Relaxed point defects in In7AlAs8 (F-43m)

Each is one defect in a periodic cell, named by the atoms that it adds and removes. Nearby atoms may have rearranged, and its site needn't be the most stable one. Unless it was free, the lattice is the bulk crystal's, which may come from another functional.

One In vacancy (Al4As32In27, net moment 0.7 μB), relaxed in r2SCAN+rVV10:
63
Lattice="0 12.0546 0 -12.0546 0 0 0 0 12.0546" pbc="T T T"
In -9.015 3.04 0.072
As -1.482 7.581 1.317
As -4.479 10.575 1.324
As -1.338 1.45 1.449
As -10.604 10.715 1.448
As -7.42 1.452 1.453
As -4.474 4.493 1.473
As -10.604 4.636 1.451
As -7.561 7.58 1.473
In -2.994 6.076 2.949
In -9.016 0.072 3.041
In -11.982 3.039 3.04
In -5.989 3.027 3.026
In -9.027 6.064 3.025
In -5.98 9.06 2.951
In -0.053 9.09 2.95
In -2.964 12.002 2.952
As -4.474 1.472 4.491
As -1.525 4.513 4.513
As -4.604 7.45 4.541
As -10.582 7.579 4.489
As -7.54 10.531 4.513
As -10.605 1.45 4.637
As -7.48 4.574 4.574
As -1.448 10.606 4.602
Al -6.042 6.011 6.009
In -0.002 6.034 6.033
In -3.048 9.004 6.004
In -6.018 12.052 6.035
In -2.994 2.949 6.074
In -9.028 3.025 6.064
In -9.103 9.058 6.07
Al -0.008 12.046 6.073
As -4.605 4.541 7.448
As -7.514 7.447 7.446
As -1.52 7.548 7.548
As -4.505 10.53 7.549
As -1.484 1.319 7.581
As -7.563 1.473 7.579
As -10.582 4.489 7.578
As -10.727 10.572 7.574
In -3.048 6.003 9.002
In -6.052 9.004 9.002
In -5.983 2.953 9.058
In -0.053 2.951 9.089
In -9.101 6.069 9.057
In -9.1 12.002 9.089
In -0.372 9.242 9.251
In -2.815 11.67 9.261
As -7.539 4.515 10.532
As -4.503 7.551 10.527
As -4.484 1.33 10.577
As -1.448 4.603 10.605
As -10.722 7.57 10.575
As -7.451 10.606 10.605
As -10.604 1.449 10.714
In -2.806 9.261 11.66
In -2.964 2.955 12.003
Al -0.007 6.072 12.047
In -9.099 9.09 12.002
Al -5.985 12.049 12.049
As -0.066 11.987 11.986
In -6.016 6.038 12.051

Mg in place of one In atom (Al8As64In55Mg, charge -1), relaxed in r2SCAN+rVV10:
128
Lattice="-12.0546 0 12.0546 0 12.0546 12.0546 -12.0546 12.0546 0" pbc="T T T"
In -0.034 0.027 0.021
In -2.983 2.98 0.017
In -6.022 6.025 0.002
As -4.507 4.525 1.498
As -7.536 7.536 1.503
As -10.547 10.562 1.497
As -1.459 1.549 1.555
In -2.983 0.015 2.981
In -6.012 3.015 3.012
In -2.987 6.006 3.044
In -12.056 9.059 3.013
In -9.067 12.079 3.045
As -4.505 1.504 4.52
As -1.466 4.478 4.485
As -10.543 7.538 4.517
As -7.531 10.545 4.509
As -7.459 4.584 4.587
As -4.58 7.466 4.573
As -13.493 10.623 4.589
As -10.651 13.509 4.564
In -6.017 0.006 6.02
In -9.036 3.016 6.021
In -2.989 3.045 6.011
In -12.052 6.033 6.03
Al -6.023 6.037 6.029
In -0.039 6.011 6.004
In -15.061 9.05 6.011
In -9.037 9.049 6.037
In -3.017 9.034 6.019
Al -12.026 12.071 6.019
In -6.04 12.057 6.029
In -9.07 15.037 5.992
As -7.533 1.502 7.533
As -10.55 4.519 7.537
As -4.589 4.58 7.463
As -13.565 7.537 7.534
As -7.475 7.468 7.474
As -1.502 7.537 7.538
As -16.575 10.547 7.531
As -10.621 10.607 7.473
As -4.523 10.552 7.53
As -13.501 13.497 7.465
As -7.537 13.576 7.535
As -10.549 16.582 7.515
In -9.039 6.032 9.049
In -3.016 6.018 9.034
In -12.041 9.039 9.041
In -6.034 9.042 9.042
In -9.035 12.041 9.032
In -15.063 12.065 9.032
In -18.07 15.067 9.037
In -12.058 15.071 9.023
In -9.049 18.083 9.032
In -12.061 3.013 9.058
In -3.017 12.058 9.05
As -10.541 1.497 10.55
As -7.53 4.508 10.546
As -16.574 7.536 10.541
As -4.519 7.531 10.549
As -13.562 10.548 10.543
As -1.496 10.547 10.548
As -10.545 13.561 10.539
As -7.533 16.58 10.544
As -13.498 4.589 10.623
As -10.614 7.474 10.605
As -19.521 10.612 10.613
As -7.466 10.614 10.619
As -16.635 13.495 10.606
As -4.58 13.509 10.613
As -13.494 16.639 10.609
As -10.609 19.523 10.609
In -9.037 9.032 12.044
In -12.052 12.053 12.05
In -15.071 15.07 12.043
In -9.068 3.041 12.078
Al -12.029 6.023 12.064
In -6.039 6.029 12.054
In -15.064 9.038 12.062
In -3.017 9.05 12.06
Al -18.09 12.068 12.056
Al -6.02 12.062 12.053
In -9.037 15.067 12.057
Al -12.061 18.091 12.054
As -10.649 4.569 13.502
As -13.505 7.463 13.494
As -16.645 10.614 13.487
As -4.587 10.619 13.502
As -19.546 13.495 13.498
As -7.467 13.5 13.501
As -10.615 16.642 13.491
As -13.501 19.532 13.503
As -7.535 7.536 13.573
As -10.549 10.542 13.558
As -13.564 13.559 13.561
As -16.584 16.573 13.56
In -9.069 5.994 15.033
In -18.068 9.038 15.066
In -12.06 9.023 15.067
In -15.071 12.039 15.069
In -9.037 12.055 15.064
Mg -24.063 15.073 15.072
In -18.111 15.068 15.068
In -12.044 15.067 15.066
In -15.072 18.088 15.065
In -9.035 18.071 15.069
In -18.069 21.098 15.066
As -10.544 7.523 16.577
As -7.53 10.548 16.578
As -13.494 10.605 16.641
As -10.607 13.496 16.636
As -16.581 13.561 16.57
As -19.541 16.642 16.642
As -13.56 16.576 16.576
As -16.635 19.527 16.638
In -9.046 9.036 18.082
Al -12.062 12.062 18.081
In -15.073 15.067 18.089
Al -18.092 18.087 18.073
As -10.617 10.615 19.514
As -13.503 13.5 19.534
As -16.646 16.646 19.516
As -19.529 19.526 19.526
In -18.07 15.069 21.094
In -15.063 18.066 21.097
In -24.097 21.097 21.094
In -18.09 21.097 21.092
In -21.098 24.098 21.095
In -21.101 21.102 24.102

Cd in place of one Al atom (Al7As64CdIn56, charge -1), relaxed in r2SCAN+rVV10:
128
Lattice="-12.0546 0 12.0546 0 12.0546 12.0546 -12.0546 12.0546 0" pbc="T T T"
As -1.508 1.508 1.508
As -4.526 4.523 1.502
As -7.533 7.53 1.508
As -10.548 10.548 1.505
As -4.52 1.502 4.52
As -1.501 4.521 4.524
As -10.547 7.529 4.521
As -7.528 10.547 4.525
As -7.466 4.585 4.588
As -4.58 7.472 4.581
As -13.473 10.633 4.583
As -10.624 13.482 4.576
Al -6.029 6.038 6.026
In -9.045 9.044 6.034
In -15.048 9.058 5.988
Al -12.055 12.067 6.024
In -15.067 15.066 6.033
As -7.533 1.501 7.534
As -10.553 4.521 7.528
As -4.589 4.586 7.463
As -13.575 7.535 7.535
As -7.475 7.472 7.475
As -1.506 7.529 7.534
As -16.574 10.533 7.532
As -4.526 10.548 7.528
As -10.618 10.618 7.465
As -13.499 13.499 7.475
As -7.537 13.575 7.538
As -10.534 16.573 7.535
In -9.043 6.026 9.044
In -12.049 9.035 9.031
In -6.033 9.043 9.045
In -9.033 12.046 9.034
In -15.072 12.051 9.034
In -3.014 12.057 9.041
In -18.072 15.064 9.04
In -12.054 15.074 9.036
In -15.065 18.066 9.042
In -18.117 9.058 9.057
As -10.545 1.506 10.544
As -16.573 7.534 10.532
As -4.52 7.529 10.547
As -13.559 10.544 10.547
As -1.505 10.547 10.547
As -10.545 13.559 10.545
As -7.535 16.573 10.534
As -7.528 4.52 10.551
As -13.475 4.583 10.633
As -10.608 7.474 10.609
As -19.523 10.631 10.634
As -7.467 10.615 10.617
As -16.631 13.497 10.609
As -4.576 13.482 10.626
As -13.49 16.638 10.617
As -10.626 19.532 10.627
In -12.055 0.003 12.054
Al -12.055 6.036 12.053
In -15.076 9.034 12.056
In -9.031 9.033 12.052
Al -18.084 12.065 12.053
In -12.054 12.054 12.054
Al -6.027 12.066 12.053
In -21.098 15.067 12.063
In -15.069 15.072 12.051
In -9.036 15.075 12.056
In -18.08 18.081 12.071
Al -12.055 18.093 12.053
In -15.069 21.097 12.062
As -10.634 4.585 13.472
As -13.499 7.473 13.499
As -16.642 10.616 13.488
As -4.585 10.634 13.471
As -19.532 13.48 13.483
As -7.476 13.498 13.498
As -10.618 16.64 13.489
As -13.482 19.532 13.482
As -7.534 7.533 13.575
As -10.548 10.544 13.56
As -13.562 13.558 13.563
As -16.572 16.57 13.572
In -18.041 21.111 15.048
In -15.065 6.028 15.065
In -18.072 9.044 15.064
In -12.055 9.032 15.076
In -15.073 12.043 15.073
In -21.095 12.057 15.069
In -9.033 12.05 15.073
In -18.116 15.05 15.052
In -24.097 15.069 15.064
In -12.049 15.073 15.071
In -6.033 15.066 15.067
In -21.109 18.038 15.051
In -15.049 18.113 15.05
In -9.043 18.067 15.065
In -12.06 21.097 15.069
In -15.066 24.094 15.064
As -10.531 7.532 16.572
As -7.532 10.531 16.574
As -13.49 10.613 16.641
As -10.608 13.496 16.632
As -16.57 13.571 16.57
As -19.598 16.56 16.561
As -13.572 16.57 16.572
As -16.553 19.605 16.554
In -21.108 15.053 18.043
In -15.063 9.042 18.075
In -18.082 12.075 18.082
Al -12.055 12.064 18.081
In -15.051 15.05 18.118
In -9.041 15.064 18.075
In -24.092 18.083 18.083
Cd -18.079 18.087 18.082
In -12.073 18.082 18.08
In -21.112 21.111 18.117
In -18.082 24.094 18.081
As -10.635 10.632 19.521
As -13.483 13.479 19.532
As -16.56 16.56 19.599
As -19.606 19.606 19.606
In -18.042 15.054 21.11
In -12.063 15.067 21.098
In -15.051 18.041 21.111
In -21.111 18.118 21.112
In -24.099 21.097 21.093
In -21.097 24.092 21.096
In -15.065 15.069 24.1
In -18.083 18.085 24.092
In -21.093 21.097 24.102

Zn in place of one Al atom (Al7As64In56Zn, charge -1), relaxed in r2SCAN+rVV10:
128
Lattice="-12.0546 0 12.0546 0 12.0546 12.0546 -12.0546 12.0546 0" pbc="T T T"
In -0.001 0.001 -0.001
As -1.51 1.508 1.508
As -4.523 4.522 1.495
As -7.534 7.533 1.503
As -10.547 10.546 1.505
As -4.519 1.497 4.518
As -1.497 4.52 4.521
As -10.554 7.531 4.52
As -7.53 10.554 4.522
As -7.468 4.583 4.587
As -4.579 7.471 4.58
As -13.489 10.617 4.593
As -10.608 13.497 4.588
Al -6.029 6.035 6.027
In -9.044 9.044 6.03
Al -12.054 12.064 6.027
In -15.066 15.065 6.029
As -7.533 1.498 7.534
As -10.556 4.521 7.53
As -4.588 4.584 7.465
As -13.574 7.54 7.537
As -7.476 7.471 7.475
As -1.501 7.532 7.534
As -16.569 10.535 7.532
As -10.615 10.616 7.466
As -4.523 10.554 7.53
As -13.499 13.499 7.475
As -7.537 13.576 7.538
As -10.533 16.573 7.534
In -9.044 6.027 9.045
In -12.048 9.036 9.033
In -6.03 9.043 9.045
In -15.071 12.052 9.034
In -9.033 12.05 9.033
In -18.073 15.063 9.042
In -12.051 15.075 9.034
In -15.064 18.071 9.042
As -10.544 1.506 10.542
As -16.57 7.537 10.53
As -13.557 10.547 10.546
As -1.508 10.545 10.548
As -10.545 13.56 10.545
As -7.535 16.573 10.534
As -7.529 4.519 10.555
As -13.493 4.593 10.616
As -10.61 7.472 10.609
As -4.519 7.53 10.553
As -19.514 10.614 10.617
As -7.469 10.613 10.615
As -16.632 13.494 10.608
As -4.589 13.498 10.61
As -13.491 16.636 10.614
As -10.61 19.52 10.611
In -9.034 9.034 12.05
In -15.068 15.069 12.048
Al -12.056 6.034 12.054
In -15.072 9.037 12.053
Al -18.083 12.061 12.054
In -12.053 12.055 12.053
Al -6.03 12.064 12.052
In -21.097 15.066 12.068
In -9.035 15.075 12.053
In -18.081 18.081 12.075
Al -12.055 18.088 12.053
In -15.067 21.096 12.071
As -10.616 4.593 13.489
As -13.5 7.473 13.499
As -16.64 10.614 13.491
As -4.596 10.617 13.487
As -19.521 13.495 13.499
As -7.477 13.498 13.499
As -10.616 16.638 13.491
As -13.497 19.517 13.498
As -7.537 7.537 13.574
As -10.548 10.547 13.557
As -13.56 13.558 13.562
As -16.567 16.568 13.568
In -15.065 6.028 15.065
In -18.073 9.044 15.065
In -12.052 9.034 15.072
In -15.07 12.046 15.072
In -21.097 12.066 15.067
In -9.035 12.051 15.072
In -24.089 15.065 15.063
In -18.114 15.083 15.081
In -12.048 15.069 15.071
In -6.03 15.066 15.064
In -21.075 18.037 15.08
In -15.082 18.113 15.082
In -9.043 18.072 15.065
In -18.038 21.078 15.08
In -12.069 21.097 15.066
In -15.066 24.088 15.063
As -10.529 7.533 16.569
As -7.532 10.532 16.568
As -13.492 10.61 16.639
As -10.608 13.494 16.633
As -16.567 13.572 16.568
As -19.509 16.646 16.649
As -13.569 16.568 16.568
As -16.641 19.515 16.643
In -21.076 15.085 18.041
In -15.08 21.081 18.038
In -15.064 9.042 18.076
In -18.081 12.076 18.082
Al -12.056 12.06 18.081
In -15.081 15.083 18.117
In -9.043 15.064 18.076
In -24.09 18.083 18.081
Zn -18.081 18.092 18.086
In -12.077 18.082 18.082
In -21.079 21.08 18.116
In -18.083 24.089 18.081
As -10.618 10.613 19.512
As -13.499 13.494 19.522
As -16.648 16.647 19.511
As -19.52 19.518 19.521
In -15.068 12.067 21.099
In -18.041 15.086 21.077
In -12.07 15.067 21.098
In -15.081 18.042 21.077
In -21.08 18.118 21.08
In -24.092 21.097 21.096
In -18.116 21.084 21.078
In -21.096 24.086 21.094
In -15.065 15.066 24.09
In -18.082 18.085 24.089
In -21.095 21.097 24.092

Hg in place of one Al atom (Al7As64HgIn56, charge -1), relaxed in r2SCAN+rVV10:
128
Lattice="-12.0546 0 12.0546 0 12.0546 12.0546 -12.0546 12.0546 0" pbc="T T T"
In -0.001 0.002 0
As -1.51 1.509 1.509
As -4.523 4.522 1.494
As -7.536 7.534 1.501
As -10.547 10.547 1.506
As -4.52 1.495 4.517
As -1.495 4.518 4.521
As -10.556 7.532 4.519
As -7.531 10.557 4.523
As -7.469 4.582 4.587
As -4.579 7.471 4.58
As -13.472 10.635 4.589
As -10.62 13.486 4.585
Al -6.03 6.035 6.027
In -9.045 9.045 6.03
Al -12.052 12.068 6.033
In -15.066 15.064 6.029
As -7.535 1.496 7.534
As -10.559 4.521 7.53
As -4.589 4.584 7.465
As -13.576 7.54 7.535
As -7.476 7.471 7.476
As -1.499 7.533 7.536
As -16.571 10.532 7.531
As -10.616 10.615 7.469
As -4.523 10.556 7.531
As -13.5 13.499 7.479
As -7.539 13.577 7.54
As -10.531 16.573 7.537
In -9.046 6.026 9.046
In -12.05 9.034 9.033
In -6.03 9.044 9.045
In -9.034 12.049 9.034
In -15.074 12.051 9.034
In -18.075 15.062 9.043
In -12.053 15.075 9.035
In -15.064 18.072 9.042
As -10.544 1.506 10.542
As -16.572 7.537 10.53
As -13.559 10.546 10.546
As -1.508 10.545 10.547
As -10.545 13.56 10.545
As -7.537 16.573 10.533
As -7.53 4.519 10.557
As -13.477 4.589 10.632
As -10.61 7.474 10.61
As -4.518 7.531 10.554
As -19.518 10.63 10.632
As -7.472 10.611 10.616
As -16.631 13.495 10.609
As -4.584 13.485 10.624
As -13.494 16.634 10.615
As -10.624 19.525 10.625
Al -12.056 6.039 12.056
In -15.074 9.035 12.053
In -9.034 9.032 12.052
Al -18.078 12.062 12.056
In -12.054 12.054 12.054
Al -6.036 12.066 12.051
In -21.099 15.065 12.068
In -15.072 15.071 12.051
In -9.036 15.075 12.055
In -18.079 18.081 12.077
Al -12.054 18.083 12.052
In -15.066 21.099 12.07
As -10.631 4.588 13.476
As -13.502 7.475 13.5
As -16.639 10.613 13.492
As -4.592 10.634 13.471
As -19.526 13.482 13.486
As -7.48 13.498 13.501
As -10.617 16.636 13.493
As -13.482 19.522 13.482
As -7.535 7.536 13.576
As -10.548 10.545 13.559
As -13.562 13.559 13.563
As -16.568 16.57 13.574
In -18.042 21.11 15.049
In -15.065 6.026 15.065
In -18.075 9.045 15.065
In -12.053 9.032 15.074
In -15.072 12.046 15.073
In -9.035 12.05 15.075
In -21.099 12.067 15.067
In -24.089 15.065 15.063
In -18.114 15.054 15.055
In -12.05 15.071 15.074
In -6.03 15.065 15.064
In -21.106 18.042 15.052
In -15.053 18.115 15.053
In -9.044 18.073 15.065
In -12.068 21.099 15.065
In -15.064 24.089 15.062
As -10.531 7.533 16.57
As -7.533 10.529 16.57
As -13.493 10.609 16.638
As -10.609 13.494 16.632
As -16.567 13.573 16.569
As -19.596 16.565 16.562
As -13.575 16.57 16.569
As -16.557 19.606 16.557
In -21.104 15.059 18.045
In -15.049 21.113 18.041
In -15.064 9.043 18.077
In -18.083 12.079 18.084
Al -12.058 12.06 18.076
In -15.052 15.052 18.116
In -9.044 15.063 18.077
In -24.088 18.082 18.083
Hg -18.07 18.09 18.087
In -12.079 18.082 18.081
In -21.11 21.109 18.113
In -18.083 24.087 18.08
As -10.634 10.628 19.515
As -13.485 13.48 19.527
As -16.555 16.559 19.604
As -19.603 19.607 19.603
In -15.067 12.067 21.1
In -18.045 15.058 21.108
In -12.07 15.066 21.099
In -15.05 18.047 21.109
In -21.107 18.119 21.108
In -24.092 21.099 21.097
In -18.115 21.113 21.108
In -21.098 24.087 21.096
In -15.064 15.066 24.091
In -18.084 18.085 24.087
In -21.097 21.099 24.093

Li in place of one In atom (Al4As32In27Li, charge -2), loosely relaxed in r2SCAN+rVV10:
64
Lattice="0 12.0546 0 -12.0546 0 0 0 0 12.0546" pbc="T T T"
Al -6.046 0.002 0.013
In -0.061 0.043 0.035
In -2.968 2.964 0.029
Al -12.027 5.98 0.045
In -6.038 6.017 0.011
In -3.01 9.049 0.003
In -9.115 3.072 0.058
As -7.5 1.449 1.444
As -1.451 7.47 1.441
As -4.575 10.627 1.447
As -10.75 4.49 1.535
As -4.503 4.523 1.504
As -7.548 7.526 1.523
As -10.548 10.566 1.499
As -1.373 1.644 1.581
In -2.937 0.071 2.926
In -6.034 3.016 3.007
In -9.114 5.966 2.951
In -12.05 9.04 3.01
In -6.004 9.037 3.006
In -9.087 0.047 3.068
Li -11.991 2.958 3.064
In -2.965 5.994 3.065
As -1.37 4.442 4.386
As -10.691 1.481 4.545
As -4.484 1.519 4.505
As -10.546 7.522 4.528
As -7.519 10.554 4.506
As -7.499 4.581 4.573
As -4.588 7.454 4.588
As -1.432 10.637 4.565
Al -11.994 0.011 6.012
In -6.007 0.025 6.003
In -9.088 2.962 5.977
In -2.938 3.097 5.955
Al -6.045 6.011 6.022
In -0.06 5.992 5.984
In -9.032 9.045 6.018
In -3.002 9.059 5.986
As -1.432 1.458 7.442
As -7.521 1.522 7.526
As -10.548 4.528 7.516
As -4.574 4.58 7.452
As -7.471 7.47 7.473
As -1.505 7.549 7.525
As -10.6 10.597 7.483
As -4.511 10.558 7.523
In -9.03 0.007 9.034
In -3 0.037 9.024
In -12.05 3.014 9.037
In -6.003 3.02 9.043
In -9.048 6.03 9.044
In -3.007 6.024 9.03
In -12.032 9.032 9.048
In -6.021 9.046 9.032
As -1.505 10.554 10.534
As -4.589 1.437 10.626
As -10.547 1.495 10.557
As -7.546 4.502 10.556
As -1.45 4.584 10.608
As -10.629 7.449 10.631
As -4.527 7.526 10.553
As -7.471 10.606 10.609
In -9.051 9.038 12.05

V in place of one Al atom (Al3As32In28V, atomic moments summing to 1.8 μB), relaxed in r2SCAN+rVV10:
64
Lattice="0 12.0546 0 -12.0546 0 0 0 0 12.0546" pbc="T T T"
In -6.029 6.025 0.003
Al -0.006 6.029 0.005
In -3.007 9.041 -0.001
Al -6.02 12.044 0.005
In -0.001 12.05 0
As -7.47 1.443 1.432
As -10.607 4.579 1.431
As -1.443 7.473 1.442
As -4.575 10.607 1.441
As -1.503 1.51 1.503
As -4.51 4.521 1.503
As -7.531 7.543 1.503
As -10.542 10.549 1.503
In -9.036 0.013 3.008
In -12.038 3.015 3.007
In -6.025 3.006 3
In -9.042 6.023 2.999
In -3.015 6.046 3.016
In -12.053 9.041 3.006
In -6.004 9.037 3.015
In -3.007 12.049 3.006
As -4.521 1.498 4.519
As -1.503 4.519 4.511
As -10.55 7.528 4.52
As -7.53 10.549 4.511
As -10.62 1.431 4.582
As -7.47 4.578 4.565
As -4.608 7.444 4.608
As -1.442 10.607 4.574
In -9.045 3.007 6.002
In -3.003 3.006 6.025
V -6.051 5.997 6.048
In -0.002 6.023 6.027
In -9.041 9.046 6.024
In -3.014 9.036 6.004
In -6.028 12.05 6.028
Al -0.005 12.043 6.019
As -1.432 1.443 7.469
As -7.529 1.516 7.529
As -10.537 4.523 7.529
As -4.57 4.58 7.47
As -7.469 7.48 7.469
As -1.503 7.54 7.531
As -4.509 10.549 7.53
As -10.605 10.617 7.468
In -9.034 0.005 9.032
In -3.007 0.015 9.037
In -12.046 3.016 9.033
In -6.004 3.008 9.047
In -3.004 6.025 9.041
In -9.046 6.051 9.046
In -12.039 9.045 9.035
In -6.024 9.049 9.041
As -10.551 1.499 10.548
As -7.531 4.523 10.539
As -1.504 10.548 10.542
As -4.582 1.432 10.621
As -1.434 4.581 10.605
As -10.621 7.471 10.62
As -4.522 7.529 10.55
As -7.469 10.617 10.604
In -9.036 3.013 12.044
In -3.007 3.016 12.038
In -9.037 9.046 12.037

V in place of one Al atom (Al3As32In28V, charge -2, atomic moments summing to 1.9 μB), loosely relaxed in r2SCAN+rVV10:
64
Lattice="0 12.0546 0 -12.0546 0 0 0 0 12.0546" pbc="T T T"
In -9.042 3.005 0.019
In -3.018 9.032 0.008
As -7.456 1.437 1.435
As -10.611 4.593 1.435
As -1.416 7.48 1.417
As -4.568 10.636 1.417
As -1.508 1.505 1.507
As -4.527 4.513 1.518
As -7.54 7.527 1.518
As -10.547 10.545 1.508
In -9.031 0.001 3.014
In -12.049 3.019 3.013
In -6.069 3.026 3.041
In -9.021 5.978 3.04
In -2.985 6.051 2.982
In -0.005 9.032 3.017
In -5.999 9.067 2.98
In -3.016 12.046 3.019
As -4.518 1.512 4.519
As -1.524 4.512 4.527
As -10.537 7.53 4.516
As -4.515 7.537 4.508
As -7.538 10.526 4.527
As -10.621 1.43 4.574
As -7.451 4.597 4.643
As -1.415 10.634 4.569
In -9.044 3.008 6
In 0 6.025 6.024
V -5.954 6.096 5.957
In -2.987 9.066 5.994
Al -12.05 12.053 6.016
In -6.027 12.052 6.024
In -3.045 3.026 6.074
In -9.023 9.002 6.07
As -1.433 1.439 7.456
As -7.539 1.506 7.538
As -10.547 4.513 7.538
As -4.646 4.596 7.458
As -7.455 7.401 7.458
As -1.522 7.527 7.535
As -4.526 10.53 7.536
As -10.61 10.615 7.454
In -3.012 0.003 9.031
In -6.003 3.005 9.048
In -0.014 3.01 9.04
In -3.042 5.982 9.024
In -12.05 9.041 9.03
In -6.07 9.007 9.022
In -9.04 12.033 9.038
In -9.049 6.05 9.05
As -10.541 1.507 10.54
As -7.543 4.509 10.549
As -4.518 7.533 10.539
As -1.51 10.542 10.547
As -4.573 1.429 10.621
As -1.433 4.595 10.609
As -10.625 7.48 10.622
As -7.455 10.617 10.609
In -12.051 0.002 12.048
In -3.011 3.02 12.046
In -9.034 9.043 12.046
Al -12.052 6.034 12.052
In -6.028 6.025 12.051
Al -6.015 12.053 12.05

V in place of one Al atom (Al3As32In28V, charge -4, atomic moments summing to 1.8 μB), loosely relaxed in r2SCAN+rVV10:
64
Lattice="0 12.0546 0 -12.0546 0 0 0 0 12.0546" pbc="T T T"
In -9.061 2.995 0.041
In -9.024 9.031 0.001
In -3.03 9.022 0.019
As -7.445 1.434 1.435
As -10.623 4.606 1.436
As -1.407 7.484 1.411
As -4.573 10.644 1.406
As -1.507 1.505 1.504
As -4.519 4.524 1.515
As -7.532 7.518 1.524
As -10.536 10.548 1.499
In -6.069 3.027 3.038
In -0.006 3.02 3.014
In -2.979 6.058 2.988
In -0.003 9.029 3.018
In -5.998 9.072 2.981
In -9.026 12.048 3.015
In -3.028 12.036 3.022
In -9.031 5.966 3.053
As -4.517 1.521 4.511
As -1.521 4.517 4.533
As -10.53 7.536 4.514
As -4.509 7.547 4.514
As -7.535 10.528 4.533
As -10.618 1.432 4.562
As -7.454 4.586 4.646
As -1.398 10.649 4.557
Al -12.052 0 6.009
In -6.03 0.005 6.027
In -9.048 2.991 6.005
In -12.045 6.023 6.029
V -5.963 6.093 5.951
In -2.968 9.077 5.988
In -3.056 3.022 6.079
In -9.029 8.997 6.083
As -1.434 1.438 7.443
As -10.624 10.611 7.443
As -7.548 1.493 7.547
As -10.538 4.511 7.537
As -4.656 4.598 7.452
As -7.447 7.407 7.46
As -1.52 7.524 7.53
As -4.514 10.541 7.525
In -3.005 -0.001 9.034
In -6.015 3.001 9.047
In -0.03 3.008 9.042
In -3.056 5.976 9.021
In -6.065 9.017 9.018
In -0.004 9.035 9.033
In -9.041 6.042 9.052
In -9.061 12.007 9.054
As -10.543 1.514 10.535
As -4.518 7.539 10.528
As -4.565 1.44 10.612
As -7.546 4.502 10.558
As -1.437 4.609 10.608
As -10.614 7.484 10.615
As -1.507 10.542 10.551
As -7.444 10.614 10.614
In -12.05 0.001 12.05
Al -6.014 0.004 12.045
In -6.028 6.024 12.046
Al 0.001 6.04 12.048
In -3.008 3.022 12.051

V in place of one Al atom (Al3As32In28V, charge -1, atomic moments summing to 2.5 μB), loosely relaxed in r2SCAN+rVV10:
64
Lattice="0 12.0546 0 -12.0546 0 0 0 0 12.0546" pbc="T T T"
In -6.03 6.022 0.001
Al -0.003 6.029 0.002
Al -6.021 12.048 0.002
As -7.468 1.44 1.436
As -10.61 4.583 1.435
As -1.428 7.48 1.428
As -4.569 10.623 1.427
As -1.504 1.509 1.504
As -4.518 4.517 1.514
As -7.535 7.534 1.514
As -10.542 10.547 1.505
In -9.036 0.008 3.014
In -3.012 0 3.013
In -12.043 3.016 3.013
In -6.058 3.024 3.026
In -9.025 5.991 3.025
In -2.996 6.058 2.995
In -12.051 9.037 3.012
In -5.993 9.057 2.994
As -4.523 1.507 4.522
As -1.516 4.516 4.517
As -10.542 7.527 4.521
As -4.542 7.511 4.537
As -7.534 10.536 4.518
As -10.63 1.422 4.579
As -7.469 4.581 4.616
As -1.429 10.621 4.569
In -9.049 3.003 5.987
In -0.001 6.022 6.027
V -5.987 6.063 5.991
In -2.997 9.054 5.99
Al -0.003 12.047 6.02
In -6.029 12.05 6.029
In -3.028 3.024 6.058
In -9.026 9.022 6.056
As -1.436 1.441 7.467
As -7.531 1.518 7.532
As -10.534 4.52 7.532
As -4.617 4.578 7.472
As -7.472 7.433 7.473
As -1.516 7.533 7.533
As -4.518 10.536 7.533
As -10.61 10.614 7.465
In -3.013 0.008 9.035
In -12.051 3.018 9.03
In -3.026 5.992 9.026
In -12.044 9.038 9.033
In -6.057 9.024 9.025
In -9.031 12.052 9.029
In -5.988 3.001 9.051
In -9.051 6.063 9.051
As -10.546 1.502 10.545
As -7.533 4.519 10.534
As -4.523 7.527 10.542
As -1.505 10.545 10.541
As -4.578 1.421 10.63
As -1.436 4.582 10.608
As -10.631 7.474 10.63
As -7.467 10.615 10.608
In -3.012 3.016 12.043
In -9.035 9.039 12.042
In -9.032 3.017 12.051
In -3.013 9.036 12.05
In -12.053 12.053 12.051

V in place of one Al atom (Al3As32In28V, charge +1, atomic moments summing to 1.2 μB), loosely relaxed in r2SCAN+rVV10:
64
Lattice="0 12.0546 0 -12.0546 0 0 0 0 12.0546" pbc="T T T"
Al -0.004 6.026 0.005
Al -6.022 12.045 0.003
As -7.464 1.449 1.424
As -10.599 4.583 1.423
As -1.439 7.479 1.439
As -4.568 10.609 1.438
As -1.495 1.512 1.499
As -4.506 4.516 1.493
As -7.53 7.539 1.495
As -10.534 10.551 1.5
In -9.026 0.024 3.002
In -3.003 0.009 3.006
In -12.021 3.019 3
In -6.025 3.014 2.992
In -9.034 6.019 2.993
In -2.998 6.05 3.007
In -12.04 9.046 3.006
In -5.997 9.051 3.006
As -4.525 1.508 4.513
As -1.492 4.522 4.502
As -10.538 7.522 4.51
As -7.522 10.553 4.504
As -10.609 1.436 4.578
As -7.451 4.596 4.553
As -4.621 7.422 4.585
As -1.439 10.61 4.564
In -6.021 0.006 6.027
In -9.025 3.023 5.999
In -2.995 3.015 6.012
In -12.042 6.028 6.023
In -3.001 9.049 6
In -9.033 9.051 6.012
Al -12.049 12.053 6.023
V -6.039 6.01 6.051
As -1.437 1.447 7.463
As -7.532 1.512 7.529
As -10.536 4.515 7.528
As -4.575 4.581 7.47
As -7.469 7.466 7.473
As -1.504 7.533 7.517
As -4.514 10.542 7.517
As -10.6 10.609 7.463
In -9.03 0 9.034
In -3.003 0.014 9.025
In -12.046 3.016 9.034
In -5.992 3.004 9.042
In -2.995 6.018 9.036
In -9.047 6.055 9.046
In -12.034 9.045 9.026
In -6.027 9.05 9.036
As -10.548 1.498 10.54
As -7.521 4.525 10.532
As -4.514 7.53 10.533
As -1.498 10.549 10.529
As -4.58 1.424 10.614
As -1.429 4.582 10.602
As -10.623 7.467 10.616
As -7.464 10.615 10.602
In -9.03 3.017 12.036
In -2.996 3.013 12.026
In -2.998 9.05 12.049
In -9.033 9.051 12.028
In -6.009 6.038 12.051
In -12.05 12.05 12.051
